Relaxed structures: SrRh6Sn3As

Shear strain was applied to SrRh6Sn3As between [11-20] and [1-100]. The strain is the decrease of the right angle between them, in hundredths of a radian. Indices refer to the conventional cell of the ordered crystal (P-6m2). Only the atoms relaxed in the strained cells.

SrRh6Sn3As (P-6m2), relaxed in PBEsol (Quantum ESPRESSO):
{"group": "P-6m2", "cell": {"a": 7.463, "c": 3.975}, "sites": [["As", "1a", 0, 0, 0], ["Rh", "3j", 0.1916, 0.3832, 0], ["Rh", "3k", 0.2472, 0.1236, 0.5], ["Sn", "3k", 0.0567, 0.5284, 0.5], ["Sr", "1e", "2/3", "1/3", 0]]}

SrRh6Sn3As (P-6m2), +2.25% shear strain between [11-20] and [1-100], relaxed in r2SCAN (VASP):
{"group": "Pm", "cell": {"a": 7.433, "b": 4.012, "c": 7.507, "beta": 119.03}, "sites": [["As", "1a", 0.3334, 0, 0.6675], ["Rh", "1a", 0.5239, 0, 0.0477], ["Rh", "1a", 0.5247, 0, 0.4749], ["Rh", "1a", 0.9515, 0, 0.4755], ["Rh", "1b", 0.2091, 0.5, 0.792], ["Rh", "1b", 0.2104, 0.5, 0.422], ["Rh", "1b", 0.5806, 0.5, 0.7915], ["Sn", "1b", 0.391, 0.5, 0.1961], ["Sn", "1b", 0.8034, 0.5, 0.6074], ["Sn", "1b", 0.8055, 0.5, 0.1953], ["Sr", "1a", 0.9998, 0, 0.9966]]}

SrRh6Sn3As (P-6m2), +2.25% shear strain between [11-20] and [1-100], relaxed in PBEsol (Quantum ESPRESSO):
{"group": "Pm", "cell": {"a": 7.391, "b": 3.975, "c": 7.464, "beta": 119.03}, "sites": [["As", "1a", 0.3334, 0, 0.6676], ["Rh", "1a", 0.5246, 0, 0.0489], ["Rh", "1a", 0.5253, 0, 0.4742], ["Rh", "1a", 0.9502, 0, 0.4747], ["Rh", "1b", 0.209, 0.5, 0.7922], ["Rh", "1b", 0.2105, 0.5, 0.4223], ["Rh", "1b", 0.5806, 0.5, 0.7916], ["Sn", "1b", 0.3899, 0.5, 0.1957], ["Sn", "1b", 0.8039, 0.5, 0.6083], ["Sn", "1b", 0.8062, 0.5, 0.1947], ["Sr", "1a", 0.9998, 0, 0.9965]]}

SrRh6Sn3As (P-6m2), +4.5% shear strain between [11-20] and [1-100], relaxed in r2SCAN (VASP):
{"group": "Pm", "cell": {"a": 7.361, "b": 4.012, "c": 7.508, "beta": 118.05}, "sites": [["As", "1a", 0.3336, 0, 0.6686], ["Rh", "1a", 0.5235, 0, 0.0469], ["Rh", "1a", 0.5249, 0, 0.474], ["Rh", "1a", 0.952, 0, 0.4754], ["Rh", "1b", 0.2084, 0.5, 0.7938], ["Rh", "1b", 0.2111, 0.5, 0.4245], ["Rh", "1b", 0.5808, 0.5, 0.7929], ["Sn", "1b", 0.3906, 0.5, 0.1965], ["Sn", "1b", 0.8025, 0.5, 0.6058], ["Sn", "1b", 0.8067, 0.5, 0.1952], ["Sr", "1a", 0.9991, 0, 0.9931]]}

SrRh6Sn3As (P-6m2), +4.5% shear strain between [11-20] and [1-100], relaxed in PBEsol (Quantum ESPRESSO):
{"group": "Pm", "cell": {"a": 7.318, "b": 3.975, "c": 7.465, "beta": 118.05}, "sites": [["As", "1a", 0.3337, 0, 0.6687], ["Rh", "1a", 0.5242, 0, 0.048], ["Rh", "1a", 0.5255, 0, 0.4732], ["Rh", "1a", 0.9507, 0, 0.4745], ["Rh", "1b", 0.2083, 0.5, 0.7941], ["Rh", "1b", 0.2113, 0.5, 0.4251], ["Rh", "1b", 0.5808, 0.5, 0.793], ["Sn", "1b", 0.3895, 0.5, 0.196], ["Sn", "1b", 0.8029, 0.5, 0.6066], ["Sn", "1b", 0.8074, 0.5, 0.1946], ["Sr", "1a", 0.9991, 0, 0.9928]]}

SrRh6Sn3As (P-6m2), +6.75% shear strain between [11-20] and [1-100], relaxed in r2SCAN (VASP):
{"group": "Pm", "cell": {"a": 7.288, "b": 4.012, "c": 7.511, "beta": 117.07}, "sites": [["As", "1a", 0.334, 0, 0.6697], ["Rh", "1a", 0.5232, 0, 0.0462], ["Rh", "1a", 0.5251, 0, 0.473], ["Rh", "1a", 0.9526, 0, 0.4753], ["Rh", "1b", 0.2077, 0.5, 0.7954], ["Rh", "1b", 0.2119, 0.5, 0.4272], ["Rh", "1b", 0.5812, 0.5, 0.7944], ["Sn", "1b", 0.3899, 0.5, 0.1966], ["Sn", "1b", 0.8016, 0.5, 0.6042], ["Sn", "1b", 0.808, 0.5, 0.1955], ["Sr", "1a", 0.998, 0, 0.9892]]}

SrRh6Sn3As (P-6m2), +6.75% shear strain between [11-20] and [1-100], relaxed in PBEsol (Quantum ESPRESSO):
{"group": "Pm", "cell": {"a": 7.246, "b": 3.975, "c": 7.467, "beta": 117.07}, "sites": [["As", "1a", 0.334, 0, 0.6699], ["Rh", "1a", 0.524, 0, 0.0473], ["Rh", "1a", 0.5256, 0, 0.472], ["Rh", "1a", 0.9513, 0, 0.4743], ["Rh", "1b", 0.2075, 0.5, 0.7959], ["Rh", "1b", 0.2123, 0.5, 0.428], ["Rh", "1b", 0.5812, 0.5, 0.7946], ["Sn", "1b", 0.3887, 0.5, 0.1962], ["Sn", "1b", 0.8019, 0.5, 0.6049], ["Sn", "1b", 0.8089, 0.5, 0.1947], ["Sr", "1a", 0.9979, 0, 0.9889]]}
